Relaxed structures from a DFT study of interstitial H in amorphous InGaZnO4

They can include metastable forms and reference structures, such as a clean host or a free molecule. Learned potentials proposed many of the starting structures, and made any amorphous part.

A periodic cell (Ga24HIn24O96Zn24, charge -1), relaxed in HSE06:
169
Lattice="12.9211 0 0 0 12.9211 0 0 0 12.9211" pbc="T T T"
Zn 11.928 5.201 0.068
O 3.637 12.269 0.06
Ga 8.873 6.828 0.185
O 9.071 11.46 0.246
O 8.323 3.649 0.309
In 3.681 4.709 0.428
O 2.872 6.772 0.464
Ga 9.973 0.069 0.615
O 5.927 7.858 0.631
Ga 4.108 8.192 0.809
O 1.25 11.171 0.85
O 11.442 9.689 1
O 5.78 4.86 1.114
O 6.448 1.463 1.178
O 3.466 2.474 1.297
In 7.471 9.779 1.289
O 9.616 1.622 1.51
O 0.527 2.62 1.459
In 12.083 7.799 1.478
Ga 12.5 11.054 1.503
O 12.874 5.863 1.575
O 11.483 12.622 1.586
Ga 7.932 2.429 1.656
O 3.718 9.689 1.733
O 8.129 6.487 1.869
In 11.47 2.711 2.043
Ga 6.217 6.457 1.999
In 2.924 11.538 2.007
Ga 2.016 3.181 2.313
O 2.831 4.857 2.348
Zn 1.667 6.529 2.269
Zn 4.885 1.498 2.381
O 4.521 7.259 2.613
O 0.891 8.445 2.585
O 6.147 10.034 2.848
O 10.803 4.398 2.969
O 8.809 9.927 2.959
O 3.734 0.095 3.124
Zn 9.422 5.704 3.108
O 10.756 7.314 3.17
O 8.091 2.944 3.374
O 12.561 10.982 3.36
Zn 12.253 5.425 3.727
In 4.218 9.165 3.686
O 4.94 2.823 3.76
In 11.275 12.607 3.794
O 11.582 1.772 3.937
Zn 3.929 5.935 3.935
O 6.227 5.867 3.923
Ga 9.823 8.691 3.9
Ga 0.841 9.705 3.928
O 9.165 0.213 4.042
O 2.502 10.609 3.989
O 1.885 2.745 4.074
O 1.07 6.078 4.153
Ga 7.245 9.736 4.268
Zn 9.611 2.163 4.362
In 6.599 3.858 4.372
O 8.142 8.162 4.65
Ga 3.517 3.006 4.915
O 8.698 5.343 4.977
In 2.937 12.694 5.011
O 3.337 7.685 5.079
O 0.953 0.259 5.178
Ga 7.409 6.637 5.188
Ga 7.892 12.729 5.242
O 5.511 9.445 5.316
In 0.225 2.442 5.369
O 3.834 4.737 5.441
Ga 1.551 7.264 5.405
O 10.594 9.452 5.373
O 6.137 0.146 5.498
O 12.073 4.359 5.581
O 0.536 8.809 5.561
O 7.788 10.874 5.642
O 11.277 12.274 5.814
O 3.632 1.561 6.059
O 9.514 2.721 6.196
O 6.376 3.456 6.344
In 10.124 4.714 6.464
In 9.798 11.045 6.48
Zn 4.683 7.989 6.562
In 5.607 11.163 6.639
O 3.557 11.589 6.638
Ga 12.867 12.637 6.635
O 6.503 6.878 6.77
O 1.645 3.488 6.896
In 11.793 8.574 6.906
In 5.714 1.59 6.992
O 10.614 6.852 7.012
O 8.678 12.853 6.969
O 1.314 6.499 7.077
O 12.749 1.46 7.202
Zn 0.099 4.849 7.245
In 2.988 5.099 7.284
Zn 6.671 5.005 7.434
Ga 9.068 1.64 7.557
O 0.432 11.185 7.607
Zn 2.458 1.956 7.763
Zn 2.265 10.78 7.757
O 8.622 5.179 8.031
O 3.959 6.819 7.961
O 5.446 9.569 8.019
O 10.739 10.13 8.056
O 5.79 12.574 8.225
O 11.381 4.205 8.282
Ga 9.385 6.843 8.402
Zn 6.652 8.116 8.394
O 4.42 2.016 8.544
O 7.5 1.973 8.528
Zn 11.974 2.347 8.693
Zn 1.702 7.64 8.724
O 8.452 8.365 8.824
O 2.728 9.282 8.823
O 10.225 1.504 8.94
H 0.713 5.112 8.859
O 12.752 8.407 8.943
O 2.162 0.527 9.055
O 6.079 4.86 9.228
Zn 7.338 0.112 9.29
O 3.248 4.385 9.267
In 12.438 10.517 9.449
In 4.175 0.133 9.525
Zn 9.45 9.857 9.508
Zn 7.866 3.779 9.588
Ga 4.377 9.502 9.569
In 4.431 6.215 9.915
O 10.332 6.544 9.93
O 8.906 11.808 9.932
Ga 10.96 4.809 9.969
O 11.931 12.546 9.989
In 4.883 3.315 10.104
Ga 10.241 0.21 10.197
O 0.232 2.4 10.24
O 5.498 8.073 10.201
Ga 0.745 0.365 10.292
In 1.385 4.403 10.347
O 2.308 6.658 10.408
O 4.163 11.142 10.44
O 1.149 11.32 10.454
O 9.574 3.787 10.602
O 10.9 9.582 10.814
In 11.808 7.608 10.862
O 12.398 5.297 11.069
O 6.567 12.86 11.137
O 4.381 1.531 11.214
O 6.722 3.145 11.241
O 4.808 4.984 11.61
Zn 7.902 11.559 11.649
Zn 6.71 8.111 11.779
O 9.863 0.998 11.859
O 7.62 6.195 11.899
Ga 2.007 7.585 11.948
O 3.248 8.981 12.038
In 2.322 10.842 11.977
O 1.063 0.713 12.091
O 2.122 3.644 12.138
Zn 5.221 11.594 12.078
Zn 6.23 1.509 12.182
Ga 9.673 2.891 12.186
Zn 0.224 2.514 12.335
O 0.3 8.042 12.27
Ga 6.729 4.657 12.401
O 6.57 10.301 12.363
In 2.875 1.424 12.585
Zn 10.127 9.822 12.584
O 8.56 8.643 12.776
O 11.346 3.298 12.888
O 10.692 6.796 12.9

A periodic cell (Ga24HIn24O96Zn24, charge +1), relaxed in r2SCAN:
169
Lattice="12.9211 0 0 0 12.9211 0 0 0 12.9211" pbc="T T T"
Zn 11.918 5.252 0.139
O 3.604 12.314 0.051
Ga 8.879 6.857 0.152
O 9.055 11.476 0.229
O 8.321 3.687 0.301
In 3.713 4.702 0.489
O 2.843 6.743 0.483
Ga 9.972 0.069 0.622
O 5.944 7.883 0.617
Ga 4.11 8.176 0.793
O 1.236 11.263 0.847
O 11.409 9.733 1.028
O 6.449 1.491 1.143
O 5.807 4.877 1.114
O 3.466 2.496 1.325
In 7.441 9.785 1.269
O 9.614 1.659 1.456
O 0.525 2.622 1.467
In 12.119 7.86 1.485
Ga 12.493 11.089 1.514
Ga 7.926 2.456 1.648
O 12.891 5.903 1.626
O 3.666 9.723 1.64
O 11.481 12.658 1.615
O 8.125 6.549 1.846
Ga 6.216 6.494 1.985
In 2.916 11.593 2.029
In 11.459 2.707 2.056
Ga 2.004 3.198 2.338
Zn 1.694 6.54 2.344
Zn 4.913 1.522 2.363
O 2.84 4.874 2.419
O 4.485 7.297 2.582
O 0.936 8.446 2.624
O 6.103 10.056 2.841
O 10.757 4.426 2.921
O 8.779 9.946 2.945
Zn 9.399 5.737 3.043
O 3.753 0.148 3.129
O 10.762 7.327 3.175
O 8.098 2.912 3.384
O 12.567 10.976 3.377
Zn 12.215 5.47 3.652
In 4.198 9.192 3.651
O 4.971 2.831 3.756
In 11.287 12.598 3.834
O 6.164 5.916 3.903
Zn 3.957 5.964 3.949
Ga 9.814 8.718 3.879
O 11.575 1.775 3.957
Ga 0.853 9.714 3.959
O 2.517 10.628 3.998
O 9.175 0.216 4.056
O 1.887 2.745 4.098
O 1.018 6.065 4.234
Ga 7.224 9.755 4.255
Zn 9.612 2.163 4.379
In 6.625 3.899 4.365
O 8.144 8.194 4.671
Ga 3.543 3.014 4.892
O 8.582 5.344 4.891
In 2.953 12.731 5.011
O 0.927 0.239 5.143
O 3.328 7.673 5.095
Ga 7.341 6.693 5.171
Ga 7.859 12.764 5.226
O 5.497 9.427 5.314
O 10.601 9.508 5.341
In 0.217 2.413 5.36
O 3.865 4.738 5.445
Ga 1.549 7.273 5.446
O 6.098 0.169 5.472
O 11.988 4.323 5.47
O 0.557 8.835 5.616
O 7.759 10.901 5.638
O 11.276 12.345 5.891
O 3.582 1.598 6.087
O 9.614 2.751 6.217
O 6.412 3.45 6.343
In 10.034 4.81 6.318
In 9.772 11.082 6.48
Zn 4.685 8.009 6.573
In 5.627 11.171 6.629
O 3.569 11.614 6.636
Ga 12.916 12.596 6.641
O 6.479 6.885 6.784
Zn 0.112 4.945 6.942
In 11.735 8.552 6.879
In 5.691 1.607 6.992
O 1.573 3.562 6.96
O 10.521 6.845 6.982
O 8.64 12.89 6.975
O 1.272 6.471 7.152
O 0.027 1.422 7.289
In 3.031 5.101 7.28
Zn 6.661 5.001 7.43
Ga 9.088 1.669 7.555
Zn 2.309 10.698 7.664
O 0.486 11.179 7.662
Zn 2.397 1.965 7.782
H 11.383 3.446 7.961
O 8.606 5.101 8.037
O 3.892 6.872 7.975
O 5.486 9.592 8.038
O 10.7 10.121 8.054
O 11.49 4.385 8.173
O 5.796 12.608 8.217
Zn 6.702 8.13 8.388
O 4.369 2.045 8.547
Ga 9.428 6.715 8.513
O 7.542 1.999 8.553
Zn 1.708 7.698 8.716
O 2.745 9.305 8.848
O 10.316 1.52 8.903
O 12.732 8.37 8.907
Zn 12.261 1.79 8.988
O 8.483 8.242 8.959
O 2.152 0.539 9.176
O 5.98 4.906 9.188
Zn 7.369 0.123 9.253
O 3.114 4.381 9.274
In 12.398 10.442 9.41
Zn 9.416 9.817 9.517
In 4.223 0.159 9.567
Zn 7.948 3.773 9.58
Ga 4.407 9.532 9.59
In 4.445 6.272 9.923
O 10.501 6.339 9.917
O 8.936 11.808 9.916
O 12.014 12.668 9.862
In 4.861 3.349 10.106
Ga 11.256 4.587 10.108
Ga 10.241 0.218 10.19
O 5.53 8.097 10.193
O 12.714 3.127 10.267
O 2.251 6.651 10.395
Ga 0.893 12.888 10.398
In 1.457 4.58 10.497
O 4.127 11.154 10.485
O 9.68 3.739 10.584
O 1.05 11.079 10.646
O 10.892 9.594 10.808
In 11.792 7.607 10.905
O 6.558 12.888 11.091
O 4.391 1.577 11.244
O 6.758 3.189 11.188
O 12.59 5.526 11.153
O 4.775 4.997 11.609
Zn 7.888 11.574 11.625
Zn 6.734 8.13 11.751
O 0.983 0.904 11.948
O 9.933 0.998 11.85
O 7.636 6.211 11.86
Ga 1.969 7.55 11.978
O 3.324 8.859 11.967
Zn 6.255 1.548 12.148
In 2.403 10.691 12.093
Zn 5.219 11.663 12.109
Ga 9.679 2.896 12.204
O 2.121 3.636 12.21
Zn 0.194 2.65 12.345
O 0.315 8.17 12.31
O 6.543 10.341 12.347
Ga 6.751 4.676 12.386
In 2.846 1.459 12.594
Zn 10.121 9.853 12.583
O 8.555 8.67 12.724
O 11.339 3.389 12.906
O 10.711 6.839 12.893

A periodic cell (Ga24HIn24O96Zn24, charge +1), relaxed in HSE06:
169
Lattice="12.9211 0 0 0 12.9211 0 0 0 12.9211" pbc="T T T"
O 3.598 12.301 0.048
Zn 11.908 5.268 0.13
Ga 8.869 6.867 0.159
O 9.082 11.488 0.224
O 8.311 3.66 0.285
In 3.703 4.712 0.479
O 2.847 6.75 0.485
Ga 9.991 0.077 0.62
O 5.929 7.884 0.626
Ga 4.101 8.18 0.815
O 1.244 11.264 0.859
O 11.433 9.732 1.016
O 6.451 1.495 1.143
O 5.789 4.886 1.087
O 3.456 2.476 1.319
In 7.431 9.783 1.281
O 9.627 1.661 1.46
O 0.52 2.625 1.473
In 12.105 7.862 1.492
Ga 12.502 11.085 1.524
Ga 7.934 2.446 1.648
O 12.871 5.916 1.626
O 11.487 12.65 1.616
O 3.666 9.712 1.681
O 8.113 6.525 1.84
Ga 6.209 6.485 1.982
In 2.92 11.577 2.036
In 11.466 2.719 2.058
Ga 2.008 3.187 2.333
Zn 1.676 6.535 2.337
Zn 4.906 1.517 2.367
O 2.833 4.865 2.398
O 4.496 7.292 2.6
O 0.908 8.448 2.63
O 6.104 10.053 2.844
O 10.759 4.42 2.923
O 8.771 9.941 2.945
Zn 9.394 5.729 3.049
O 3.753 0.124 3.134
O 10.742 7.332 3.163
O 8.094 2.923 3.377
O 12.564 10.985 3.382
Zn 12.212 5.476 3.655
In 4.197 9.189 3.669
O 4.958 2.833 3.759
In 11.279 12.609 3.815
O 11.583 1.773 3.949
O 6.17 5.883 3.9
Ga 9.791 8.707 3.88
Zn 3.954 5.954 3.954
Ga 0.843 9.715 3.962
O 2.506 10.62 4.001
O 9.179 0.225 4.059
O 1.885 2.75 4.096
O 1.022 6.07 4.231
Ga 7.216 9.757 4.257
Zn 9.616 2.173 4.38
In 6.615 3.876 4.365
O 8.113 8.181 4.642
Ga 3.535 3.015 4.899
O 8.593 5.352 4.906
In 2.956 12.735 5.012
O 3.323 7.677 5.098
O 0.954 0.262 5.175
Ga 7.333 6.679 5.164
Ga 7.88 12.752 5.236
O 5.491 9.445 5.315
In 0.217 2.414 5.356
Ga 1.544 7.274 5.445
O 10.574 9.462 5.358
O 6.128 0.167 5.5
O 11.98 4.322 5.473
O 3.847 4.735 5.459
O 0.54 8.824 5.616
O 7.773 10.894 5.634
O 11.297 12.287 5.847
O 3.604 1.598 6.085
O 9.605 2.755 6.224
O 6.41 3.446 6.338
In 10.032 4.808 6.323
In 9.789 11.062 6.465
Zn 4.683 8.005 6.573
In 5.625 11.179 6.63
O 3.578 11.609 6.615
Ga 12.901 12.614 6.638
O 6.478 6.884 6.776
O 1.579 3.547 6.947
Zn 0.115 4.926 6.943
In 11.728 8.537 6.884
In 5.703 1.609 6.996
O 10.531 6.83 6.998
O 8.684 12.872 6.965
O 1.271 6.462 7.146
O 12.85 1.441 7.257
In 3.017 5.104 7.285
Zn 6.664 4.998 7.436
Ga 9.107 1.65 7.552
Zn 2.303 10.717 7.651
O 0.488 11.222 7.682
Zn 2.445 1.988 7.786
H 11.363 3.447 7.947
O 8.608 5.095 8.05
O 3.879 6.865 7.976
O 5.51 9.6 8.03
O 10.713 10.123 8.046
O 11.492 4.374 8.176
O 5.79 12.61 8.221
Zn 6.716 8.132 8.383
O 7.557 1.982 8.54
Ga 9.437 6.703 8.523
O 4.396 2.05 8.552
Zn 1.716 7.703 8.715
O 2.763 9.311 8.816
O 10.305 1.519 8.92
O 12.737 8.382 8.899
Zn 12.25 1.802 8.988
O 8.497 8.235 8.951
O 2.162 0.551 9.164
O 5.936 4.918 9.172
Zn 7.363 0.117 9.263
O 3.08 4.364 9.264
In 12.405 10.444 9.404
Zn 9.434 9.815 9.509
In 4.226 0.172 9.567
Zn 7.973 3.74 9.579
Ga 4.416 9.548 9.562
In 4.44 6.283 9.917
O 10.524 6.337 9.914
O 8.939 11.813 9.93
O 12.02 12.676 9.87
In 4.847 3.368 10.103
Ga 11.272 4.583 10.109
Ga 10.248 0.214 10.199
O 5.514 8.108 10.191
O 12.729 3.135 10.266
O 2.262 6.658 10.403
Ga 0.903 12.891 10.38
In 1.464 4.587 10.518
O 4.132 11.163 10.464
O 9.697 3.742 10.594
O 1.055 11.087 10.638
O 10.903 9.59 10.804
In 11.797 7.609 10.902
O 12.598 5.526 11.149
O 6.56 12.897 11.106
O 4.385 1.587 11.235
O 6.743 3.21 11.171
O 4.748 5.002 11.593
Zn 7.891 11.594 11.65
Zn 6.713 8.137 11.765
O 1.012 0.908 11.927
O 9.948 1.004 11.855
O 7.627 6.22 11.869
Ga 1.973 7.56 11.983
O 3.299 8.886 12.007
Zn 6.253 1.569 12.144
In 2.387 10.709 12.095
Zn 5.216 11.655 12.091
Ga 9.695 2.898 12.21
O 2.125 3.642 12.218
Zn 0.204 2.644 12.35
O 0.311 8.149 12.299
Ga 6.75 4.681 12.378
O 6.551 10.351 12.368
In 2.858 1.451 12.59
Zn 10.125 9.849 12.589
O 8.547 8.678 12.749
O 11.346 3.394 12.914
O 10.697 6.848 12.89

A periodic cell (Ga24HIn24O96Zn24, charge +1), relaxed in r2SCAN:
169
Lattice="12.9211 0 0 0 12.9211 0 0 0 12.9211" pbc="T T T"
O 10.676 6.856 0.049
Ga 8.826 6.865 0.16
O 8.33 3.698 0.285
O 9.011 11.449 0.253
O 2.861 6.747 0.417
In 3.71 4.688 0.451
Ga 9.914 0.05 0.627
O 5.974 7.868 0.635
Zn 11.365 5.162 0.737
Ga 4.132 8.171 0.737
O 1.147 11.328 0.891
O 11.425 9.71 0.995
O 5.796 4.852 1.1
O 6.443 1.484 1.162
O 0.087 6.087 1.214
O 3.43 2.408 1.28
In 7.405 9.773 1.271
O 0.502 2.627 1.428
O 9.561 1.634 1.473
Ga 7.897 2.488 1.632
Ga 12.426 11.1 1.57
In 12.041 7.883 1.666
O 3.581 9.635 1.672
O 11.422 12.679 1.658
O 8.14 6.482 1.864
In 11.457 2.534 2.03
Ga 6.22 6.458 1.994
In 2.924 11.555 1.972
Zn 4.879 1.464 2.333
Ga 2.005 3.154 2.291
Zn 1.686 6.53 2.264
O 2.809 4.842 2.361
O 10.917 4.536 2.601
O 4.503 7.238 2.572
O 0.899 8.464 2.647
O 6.073 10.053 2.835
O 8.769 9.884 2.942
O 3.731 0.1 3.111
Zn 9.354 5.617 3.108
O 8.171 3.077 3.329
O 10.756 7.26 3.278
O 12.467 10.934 3.423
In 4.158 9.145 3.647
O 4.966 2.785 3.716
Zn 12.139 5.447 3.843
Zn 3.948 5.937 3.923
O 6.227 5.874 3.92
Ga 9.781 8.683 3.94
In 11.252 12.592 3.9
O 9.136 0.204 4.049
O 11.519 1.792 3.981
Ga 0.83 9.73 3.99
O 2.482 10.633 3.992
O 1.873 2.7 4.051
O 0.973 6.076 4.123
Ga 7.187 9.722 4.25
Zn 9.528 2.122 4.398
In 6.589 3.848 4.366
O 8.118 8.169 4.684
Ga 3.53 2.964 4.846
O 8.711 5.329 4.962
In 2.907 12.696 4.995
O 0.871 0.217 5.137
O 3.305 7.629 5.061
Ga 7.41 6.627 5.195
Ga 7.853 12.72 5.249
O 5.463 9.399 5.29
O 6.1 0.168 5.446
In 0.228 2.407 5.357
O 3.845 4.692 5.379
Ga 1.524 7.234 5.397
O 10.582 9.472 5.386
O 11.962 4.314 5.452
O 0.539 8.793 5.608
O 7.746 10.861 5.629
O 11.228 12.351 5.944
O 3.569 1.575 6.058
O 9.503 2.691 6.216
O 6.419 3.447 6.349
In 10.057 4.701 6.495
In 9.756 11.038 6.534
Zn 4.722 7.995 6.558
In 5.611 11.159 6.616
O 3.562 11.621 6.636
Ga 12.883 12.606 6.678
O 6.574 6.858 6.806
O 1.541 3.555 6.903
In 11.76 8.544 6.922
In 5.704 1.586 6.989
Zn 0.039 4.911 7.046
O 8.627 12.832 6.998
O 1.267 6.432 7.104
O 10.604 6.809 7.088
In 3.019 5.065 7.225
O 0.029 1.433 7.287
Zn 6.719 4.993 7.444
Ga 9.092 1.605 7.591
O 0.458 11.147 7.626
Zn 2.293 10.739 7.705
Zn 2.404 1.988 7.754
O 4.012 6.757 7.868
O 5.597 9.547 7.98
O 11.469 4.213 8.121
O 10.708 10.086 8.092
O 8.662 5.126 8.158
O 5.805 12.604 8.177
Zn 6.832 8.122 8.362
O 4.38 2.023 8.526
O 7.539 1.954 8.567
Zn 12.066 2.371 8.636
Ga 9.552 6.71 8.632
Zn 1.726 7.705 8.638
O 2.863 9.228 8.66
O 10.349 1.478 8.913
O 12.777 8.365 8.924
O 2.127 0.582 9.091
O 8.565 8.191 9.092
O 3.104 4.313 9.212
O 6.029 4.79 9.191
Zn 7.331 0.086 9.289
In 12.442 10.425 9.447
In 4.177 0.121 9.506
Ga 4.47 9.5 9.509
Zn 7.844 3.71 9.598
Zn 9.44 9.834 9.571
In 4.556 6.243 9.835
Ga 11.099 4.511 9.932
O 8.924 11.787 9.949
O 10.738 6.311 10.024
O 11.963 12.475 9.967
In 4.809 3.295 10.126
O 5.599 8.071 10.131
Ga 10.274 0.181 10.193
O 2.445 6.698 10.239
Ga 0.827 0.043 10.281
O 12.674 3.512 10.322
O 4.216 11.124 10.314
O 1.236 11.173 10.439
In 1.554 4.691 10.518
O 9.585 3.7 10.56
O 10.914 9.559 10.857
In 11.935 7.693 11.034
O 6.516 12.846 11.102
O 4.333 1.513 11.228
O 6.698 3.127 11.239
O 4.774 4.994 11.57
O 0.335 6.062 11.647
Zn 7.833 11.558 11.644
Zn 6.712 8.157 11.738
O 0.888 1.033 11.809
Ga 2.045 7.524 11.846
O 9.904 0.972 11.856
O 7.62 6.197 11.852
O 3.441 8.882 11.941
O 0.65 8.705 11.993
Zn 5.078 11.512 12.026
In 2.068 10.457 12.132
Zn 6.181 1.474 12.169
Ga 9.646 2.857 12.176
O 2.153 3.635 12.186
Zn 0.199 2.802 12.321
O 6.5 10.3 12.342
Ga 6.732 4.656 12.367
In 2.771 1.355 12.556
Zn 10.085 9.849 12.593
H 0.302 6.003 12.691
O 8.532 8.669 12.732
O 11.286 3.377 12.902
O 3.477 12.194 12.886

A periodic cell (Ga24HIn24O96Zn24, charge +1), relaxed in HSE06:
169
Lattice="12.9211 0 0 0 12.9211 0 0 0 12.9211" pbc="T T T"
O 10.656 6.857 0.053
Ga 8.813 6.873 0.166
O 9.034 11.46 0.243
O 8.319 3.668 0.279
In 3.696 4.705 0.439
O 2.866 6.756 0.415
Ga 9.933 0.056 0.622
O 5.959 7.868 0.645
Zn 11.368 5.173 0.735
Ga 4.125 8.177 0.759
O 1.148 11.314 0.913
O 11.447 9.7 0.983
O 5.773 4.861 1.079
O 6.444 1.482 1.165
O 0.077 6.116 1.199
O 3.409 2.377 1.278
In 7.393 9.769 1.281
O 0.488 2.635 1.436
O 9.577 1.63 1.484
Ga 7.905 2.468 1.636
Ga 12.425 11.089 1.585
In 12.023 7.883 1.682
O 3.578 9.625 1.71
O 11.424 12.663 1.66
O 8.124 6.467 1.86
In 11.454 2.555 2.036
Ga 6.212 6.448 1.993
In 2.926 11.539 1.976
Zn 4.87 1.457 2.338
Ga 2.004 3.144 2.282
O 2.798 4.834 2.339
Zn 1.667 6.525 2.259
O 10.924 4.546 2.603
O 4.512 7.233 2.591
O 0.87 8.467 2.659
O 6.07 10.047 2.837
O 8.756 9.888 2.943
O 3.736 0.071 3.114
Zn 9.363 5.643 3.112
O 8.151 3.053 3.337
O 10.735 7.279 3.272
O 12.458 10.94 3.433
O 4.942 2.787 3.716
In 4.155 9.143 3.665
Zn 12.151 5.427 3.857
O 6.236 5.839 3.919
Zn 3.946 5.93 3.933
Ga 9.756 8.688 3.943
In 11.241 12.603 3.881
O 11.525 1.791 3.972
O 1.864 2.713 4.048
Ga 0.82 9.733 3.995
O 2.471 10.625 3.996
O 9.141 0.204 4.059
O 0.974 6.085 4.126
Ga 7.175 9.725 4.253
Zn 9.53 2.123 4.409
In 6.572 3.821 4.359
O 8.088 8.158 4.653
Ga 3.514 2.966 4.853
O 8.738 5.343 4.97
In 2.916 12.694 4.99
O 3.299 7.634 5.065
O 0.9 0.231 5.15
Ga 7.412 6.611 5.184
O 5.456 9.415 5.29
Ga 7.864 12.711 5.256
In 0.233 2.399 5.354
O 3.827 4.688 5.392
Ga 1.52 7.239 5.401
O 10.554 9.447 5.402
O 6.12 0.17 5.467
O 11.963 4.299 5.458
O 0.523 8.787 5.611
O 7.753 10.858 5.627
O 11.251 12.318 5.91
O 3.578 1.573 6.054
O 9.507 2.692 6.229
O 6.418 3.438 6.34
In 10.06 4.697 6.503
In 9.773 11.038 6.521
Zn 4.722 7.991 6.559
In 5.615 11.167 6.616
O 3.574 11.614 6.611
Ga 12.885 12.614 6.665
O 6.579 6.851 6.792
O 1.549 3.548 6.901
In 11.75 8.542 6.924
In 5.705 1.587 6.991
Zn 0.046 4.899 7.042
O 8.659 12.823 6.987
O 1.275 6.428 7.103
O 10.625 6.802 7.098
In 3.011 5.065 7.233
O 12.917 1.439 7.266
Zn 6.72 4.986 7.443
Ga 9.099 1.594 7.593
O 0.47 11.179 7.639
Zn 2.297 10.742 7.683
Zn 2.424 1.99 7.756
O 4.026 6.736 7.869
O 5.626 9.552 7.966
O 11.468 4.223 8.127
O 10.719 10.099 8.082
O 8.668 5.129 8.156
O 5.801 12.611 8.175
Zn 6.848 8.116 8.348
O 4.396 2.027 8.53
O 7.55 1.945 8.564
Zn 12.048 2.38 8.624
Ga 9.565 6.706 8.631
Zn 1.728 7.713 8.643
O 2.888 9.223 8.619
O 10.347 1.468 8.92
O 12.779 8.385 8.914
O 2.139 0.579 9.092
O 8.583 8.192 9.07
O 3.085 4.306 9.213
O 6.02 4.787 9.187
Zn 7.323 0.084 9.3
In 12.447 10.435 9.438
In 4.185 0.133 9.507
Ga 4.486 9.509 9.471
Zn 7.847 3.703 9.601
Zn 9.458 9.837 9.562
In 4.562 6.247 9.831
Ga 11.11 4.52 9.938
O 10.753 6.318 10.021
O 8.925 11.793 9.961
O 11.971 12.475 9.979
In 4.798 3.306 10.124
O 5.588 8.077 10.125
Ga 10.28 0.176 10.201
O 2.454 6.702 10.245
Ga 0.839 0.037 10.278
O 12.685 3.532 10.321
O 4.238 11.128 10.277
In 1.563 4.698 10.534
O 1.231 11.17 10.45
O 9.596 3.707 10.563
O 10.922 9.556 10.854
In 11.944 7.704 11.02
O 6.508 12.85 11.112
O 4.324 1.521 11.22
O 6.679 3.14 11.236
O 4.753 4.998 11.555
O 0.33 6.071 11.632
Zn 7.828 11.578 11.667
O 0.912 1.038 11.797
Ga 2.063 7.539 11.844
Zn 6.69 8.166 11.752
O 9.918 0.981 11.859
O 7.607 6.199 11.865
O 0.657 8.701 11.963
O 3.426 8.91 11.98
Zn 5.062 11.489 12.009
In 2.03 10.453 12.148
Zn 6.176 1.485 12.169
Ga 9.656 2.863 12.175
O 2.154 3.649 12.196
Zn 0.207 2.799 12.327
Ga 6.727 4.656 12.369
O 6.502 10.307 12.363
In 2.782 1.334 12.555
Zn 10.087 9.841 12.602
H 0.296 6.024 12.662
O 8.521 8.675 12.753
O 11.287 3.382 12.907
O 3.465 12.176 12.886
